Relaxed structures from a DFT study of C on As's site at the antiphase boundary on (110) in AlAs (F-43m)

They can include metastable forms and reference structures, such as a clean host or a free molecule. Learned potentials proposed many of the starting structures, and made any amorphous part.

A guest at one site (Al108As107C, charge -1), relaxed in r2SCAN:
216
Lattice="0 11.3577 0 -12.0466 0 0 0 0 36.3408" pbc="T T T"
Al -10.039 3.055 0.915
Al -6.023 3.056 0.913
Al -2.008 3.056 0.913
As -8.031 4.477 0.896
As -4.016 4.478 0.896
As 0 4.477 0.896
Al -10.039 8.735 0.912
Al -6.024 8.735 0.913
Al -2.007 8.735 0.913
As -8.032 10.157 0.896
As -4.016 10.156 0.896
As 0 10.157 0.896
Al -8.032 0.219 2.905
Al -4.016 0.217 2.904
Al 0 0.219 2.905
As -10.039 1.64 2.942
As -6.023 1.639 2.936
As -2.008 1.639 2.936
Al -8.032 5.897 2.903
Al -4.016 5.899 2.903
Al 0 5.897 2.903
As -10.039 7.319 2.936
As -6.025 7.319 2.937
As -2.007 7.319 2.937
As -8.032 4.485 4.899
As -4.016 4.488 4.899
As 0 4.485 4.899
As -8.032 10.167 4.903
As -4.016 10.163 4.9
As 0.001 10.167 4.903
Al -10.039 3.076 4.963
Al -6.023 3.078 4.951
Al -2.009 3.078 4.951
Al -10.039 8.756 4.952
Al -6.025 8.756 4.954
Al -2.006 8.756 4.954
As -10.039 1.552 6.94
As -6.022 1.55 6.918
As -2.009 1.55 6.918
As -10.039 7.224 6.916
As -6.026 7.225 6.92
As -2.006 7.225 6.92
Al -8.031 0.088 7.017
Al -4.016 0.086 7.012
Al -0.001 0.088 7.017
Al -8.032 5.759 7.014
Al -4.016 5.764 7.013
Al 0 5.759 7.014
Al -8.033 4.175 9.004
Al -4.016 4.185 9.004
Al 0.001 4.175 9.004
Al -12.045 9.861 9.004
Al -8.033 9.861 9.004
Al -4.016 9.857 8.999
As -10.039 2.715 9.12
As -6.02 2.714 9.091
As -2.011 2.714 9.091
As -10.039 8.397 9.082
As -6.025 8.398 9.088
As -2.006 8.398 9.088
Al -10.039 1.19 11.126
Al -6.02 1.175 11.065
Al -2.011 1.175 11.065
As -12.044 5.457 11.1
As -8.034 5.457 11.1
As -4.016 5.473 11.103
Al -10.039 6.868 11.058
Al -6.035 6.873 11.071
Al -1.997 6.873 11.071
As -12.045 11.135 11.106
As -8.033 11.135 11.106
As -4.016 11.112 11.11
As -6.03 2.622 13.053
As -2.001 2.622 13.053
Al -12.025 4.038 13.102
Al -8.053 4.038 13.102
Al -4.016 4.028 13.085
As -10.039 8.306 13.06
As -6.057 8.298 13.089
As -1.974 8.298 13.089
Al -4.016 9.684 13.113
Al -12.02 9.758 13.134
Al -8.058 9.758 13.134
As -10.039 2.605 13.153
Al -6.036 1.191 15.085
Al -1.996 1.191 15.085
As -12.006 5.381 15.139
As -8.072 5.381 15.139
As -4.016 5.452 15.075
Al -10.039 6.848 15.062
Al -6.063 6.82 15.091
Al -1.968 6.82 15.091
As -4.016 11.139 15.077
As -11.982 11.218 15.112
As -8.097 11.218 15.112
Al -10.039 1.446 15.417
C -10.039 2.618 17.06
As -6.1 2.646 17.06
As -1.931 2.646 17.06
Al -11.696 3.779 17.06
Al -8.382 3.779 17.06
Al -4.016 4.008 17.06
As -10.039 8.298 17.06
As -6.037 8.292 17.06
As -1.994 8.292 17.06
Al -12.043 9.736 17.06
Al -8.035 9.736 17.06
Al -4.016 9.695 17.06
Al -10.039 1.446 18.703
Al -6.036 1.191 19.035
Al -1.996 1.191 19.034
As -12.006 5.381 18.98
As -8.072 5.381 18.98
As -4.016 5.452 19.044
Al -6.063 6.82 19.028
Al -1.968 6.82 19.028
As -4.016 11.139 19.043
As -11.982 11.218 19.007
As -8.096 11.218 19.007
Al -10.039 6.848 19.058
As -10.039 2.605 20.967
Al -12.025 4.038 21.018
Al -8.053 4.038 21.018
Al -4.016 4.028 21.035
As -6.057 8.298 21.031
As -1.974 8.298 21.031
Al -4.016 9.684 21.007
Al -12.02 9.758 20.986
Al -8.058 9.758 20.986
As -6.03 2.622 21.067
As -2.001 2.622 21.067
As -10.039 8.306 21.06
Al -10.039 1.19 22.993
As -12.044 5.457 23.019
As -8.034 5.457 23.019
As -4.016 5.473 23.016
Al -6.035 6.873 23.049
Al -1.997 6.873 23.049
As -12.045 11.135 23.014
As -8.033 11.135 23.014
As -4.016 11.112 23.009
Al -6.02 1.175 23.055
Al -2.011 1.175 23.055
Al -10.039 6.868 23.062
As -10.039 2.715 24.999
As -6.02 2.714 25.029
As -2.011 2.714 25.029
As -10.039 8.397 25.038
As -6.025 8.398 25.032
As -2.006 8.398 25.032
Al -8.033 4.175 25.116
Al -4.016 4.185 25.115
Al 0.001 4.175 25.116
Al -12.045 9.861 25.116
Al -8.033 9.861 25.116
Al -4.016 9.857 25.121
Al -8.031 0.088 27.103
Al -4.016 0.086 27.108
Al -0.001 0.088 27.103
Al -8.032 5.759 27.106
Al -4.016 5.764 27.107
Al 0 5.759 27.106
As -10.039 1.552 27.18
As -6.022 1.55 27.202
As -2.009 1.55 27.202
As -10.039 7.224 27.204
As -6.026 7.225 27.2
As -2.006 7.225 27.2
Al -10.039 3.076 29.157
Al -6.023 3.078 29.168
Al -2.009 3.078 29.168
As -8.032 4.485 29.221
As -4.016 4.488 29.221
As 0 4.485 29.221
Al -10.039 8.757 29.167
Al -6.025 8.756 29.166
Al -2.006 8.756 29.166
As -8.032 10.167 29.217
As -4.016 10.164 29.22
As 0.001 10.167 29.217
Al -8.032 0.219 31.214
Al -4.016 0.218 31.216
Al 0 0.219 31.214
As -10.039 1.64 31.178
As -6.023 1.639 31.184
As -2.008 1.639 31.184
Al -8.032 5.897 31.216
Al -4.016 5.899 31.217
Al 0 5.897 31.216
As -10.039 7.319 31.184
As -6.025 7.319 31.183
As -2.007 7.319 31.183
Al -10.039 3.055 33.205
Al -6.023 3.056 33.207
Al -2.008 3.056 33.207
As -8.031 4.477 33.224
As -4.016 4.478 33.224
As 0 4.477 33.224
Al -10.039 8.735 33.208
Al -6.024 8.735 33.207
Al -2.007 8.735 33.207
As -8.032 10.158 33.223
As -4.016 10.156 33.224
As 0 10.158 33.223
Al -8.031 0.216 35.23
Al -4.016 0.215 35.23
Al 0 0.216 35.23
As -10.039 1.641 35.23
As -6.023 1.64 35.23
As -2.008 1.64 35.23
Al -8.032 5.894 35.23
Al -4.016 5.895 35.23
Al 0 5.894 35.23
As -10.039 7.319 35.23
As -6.024 7.319 35.23
As -2.007 7.319 35.23
